Relaxed structures: P6/mmm ZrB2(0001) on P63mc AlN(0001)B

4 cells of ZrB2(0001) on 4 of AlN(0001)B, with [2-1-10] along [11-20]; the film is strained by −2.0% and −2.0% in the plane and +1.5% along its normal. The learned potential PET-MAD placed the film on the substrate, for up to three pairs of terminations. DFT then relaxed up to 6 Å on each side of the interface, with the rest of the substrate held and the rest of the film rigid, and the same atoms of each slab alone.

The interface (36 Al, 32 B, 36 N and 16 Zr atoms), relaxed in r2SCAN+rVV10:
120
Lattice="6.2031 0 0 3.1016 5.3721 0 0 0 50.4" pbc="T T F"
N 3.1 5.369 7.265
Al 1.361 0.788 8.348
Al 4.839 0.787 8.347
Al 3.099 3.798 8.349
N 3.099 1.789 8.712
Al 6.2 3.582 8.974
N 6.2 1.818 9.181
N 4.672 4.463 9.183
N 7.728 4.463 9.182
Al 3.1 1.791 10.824
Al 6.202 1.767 11.047
Al 4.63 4.489 11.049
Al 7.775 4.49 11.049
N 1.576 0.911 11.573
N 4.624 0.911 11.573
N 3.1 3.551 11.573
N 6.202 3.581 11.591
Al 1.551 0.895 13.476
Al 4.652 0.895 13.476
Al 3.102 3.581 13.476
Al 6.203 3.581 13.476
N 3.102 1.791 14.064
N 6.203 1.791 14.064
N 4.652 4.477 14.064
N 7.754 4.477 14.064
Al 3.102 1.791 15.962
Al 6.203 1.791 15.962
Al 4.652 4.477 15.962
Al 7.754 4.477 15.962
N 1.551 0.895 16.55
N 4.652 0.895 16.55
N 3.102 3.581 16.55
N 6.203 3.581 16.55
Al 1.551 0.895 18.448
Al 4.652 0.895 18.448
Al 3.102 3.581 18.448
Al 6.203 3.581 18.448
N 3.102 1.791 19.036
N 6.203 1.791 19.036
N 4.652 4.477 19.036
N 7.754 4.477 19.036
Al 3.102 1.791 20.934
Al 6.203 1.791 20.934
Al 4.652 4.477 20.934
Al 7.754 4.477 20.934
N 1.551 0.895 21.522
N 4.652 0.895 21.522
N 3.102 3.581 21.522
N 6.203 3.581 21.522
Al 1.551 0.895 23.419
Al 4.652 0.895 23.419
Al 3.102 3.581 23.419
Al 6.203 3.581 23.419
N 3.103 1.791 24.019
N 6.202 1.792 24.02
N 4.653 4.475 24.021
N 7.754 4.477 24.017
Al 3.106 1.794 25.911
Al 6.199 1.795 25.914
Al 4.654 4.472 25.914
Al 7.756 4.478 25.909
N 1.551 0.896 26.484
N 4.652 0.893 26.508
N 3.099 3.583 26.508
N 6.209 3.585 26.513
Al 1.55 0.895 28.345
Al 4.648 0.838 28.41
Al 3.049 3.607 28.41
Al 6.254 3.611 28.415
N 3.095 1.787 29.022
N 6.206 1.785 29.016
N 4.649 4.483 29.016
Zr 0.003 0.002 30.737
Zr 3.083 0.006 30.74
Zr 1.546 2.668 30.74
Zr 4.65 2.685 30.742
B 1.545 0.892 32.481
B 4.648 0.893 32.501
B 3.102 1.791 32.492
B 6.193 1.79 32.493
B 3.097 3.58 32.501
B 6.2 3.58 32.501
B 4.646 4.469 32.492
B 7.749 4.474 32.471
Zr 4.647 2.684 34.283
Zr 7.749 2.686 34.282
Zr 6.2 5.368 34.282
Zr 9.299 5.369 34.284
B 1.546 0.893 36.07
B 4.648 0.893 36.07
B 3.097 1.789 36.07
B 6.199 1.789 36.07
B 3.097 3.579 36.07
B 6.199 3.579 36.07
B 4.648 4.475 36.07
B 7.75 4.475 36.07
Zr 4.648 2.684 37.869
Zr 7.75 2.684 37.869
Zr 6.199 5.37 37.869
Zr 9.3 5.37 37.869
B 1.546 0.892 39.658
B 4.648 0.892 39.658
B 3.097 1.787 39.657
B 6.198 1.787 39.657
B 3.097 3.578 39.658
B 6.198 3.578 39.658
B 4.647 4.473 39.657
B 7.749 4.473 39.657
Zr 4.647 2.682 41.463
Zr 7.749 2.682 41.463
Zr 6.198 5.368 41.463
Zr 9.3 5.368 41.463
B 1.545 0.89 43.145
B 4.647 0.89 43.145
B 3.098 1.786 43.144
B 6.2 1.786 43.144
B 3.096 3.576 43.145
B 6.198 3.576 43.145
B 4.649 4.472 43.144
B 7.751 4.472 43.144

The strained slab of P6/mmm ZrB2(0001) alone (32 B and 16 Zr atoms), relaxed in r2SCAN+rVV10:
48
Lattice="6.2031 0 0 3.1016 5.3721 0 0 0 25.6" pbc="T T F"
Zr 0.004 0.003 6.619
Zr 3.106 0.003 6.619
Zr 1.555 2.689 6.619
Zr 4.657 2.689 6.619
B 1.555 0.898 8.337
B 4.657 0.899 8.337
B 3.106 1.794 8.337
B 6.208 1.794 8.337
B 3.106 3.584 8.337
B 6.207 3.584 8.337
B 4.657 4.48 8.337
B 7.759 4.48 8.337
Zr 0.005 0.003 10.133
Zr 3.106 0.003 10.133
Zr 1.556 2.689 10.133
Zr 4.657 2.689 10.133
B 1.556 0.899 11.923
B 4.657 0.899 11.923
B 3.106 1.794 11.923
B 6.208 1.794 11.923
B 3.106 3.585 11.923
B 6.208 3.585 11.923
B 4.657 4.48 11.923
B 7.759 4.48 11.923
Zr 0.005 0.004 13.723
Zr 3.106 0.004 13.723
Zr 1.556 2.69 13.723
Zr 4.657 2.69 13.723
B 1.555 0.898 15.512
B 4.657 0.898 15.512
B 3.106 1.793 15.511
B 6.207 1.793 15.511
B 3.106 3.584 15.512
B 6.207 3.584 15.512
B 4.657 4.479 15.511
B 7.758 4.479 15.511
Zr 0.004 0.002 17.317
Zr 3.106 0.002 17.317
Zr 1.555 2.688 17.317
Zr 4.656 2.688 17.317
B 1.555 0.896 18.999
B 4.656 0.896 18.999
B 3.108 1.791 18.998
B 6.209 1.791 18.998
B 3.105 3.582 18.999
B 6.207 3.582 18.999
B 4.658 4.478 18.998
B 7.76 4.478 18.998
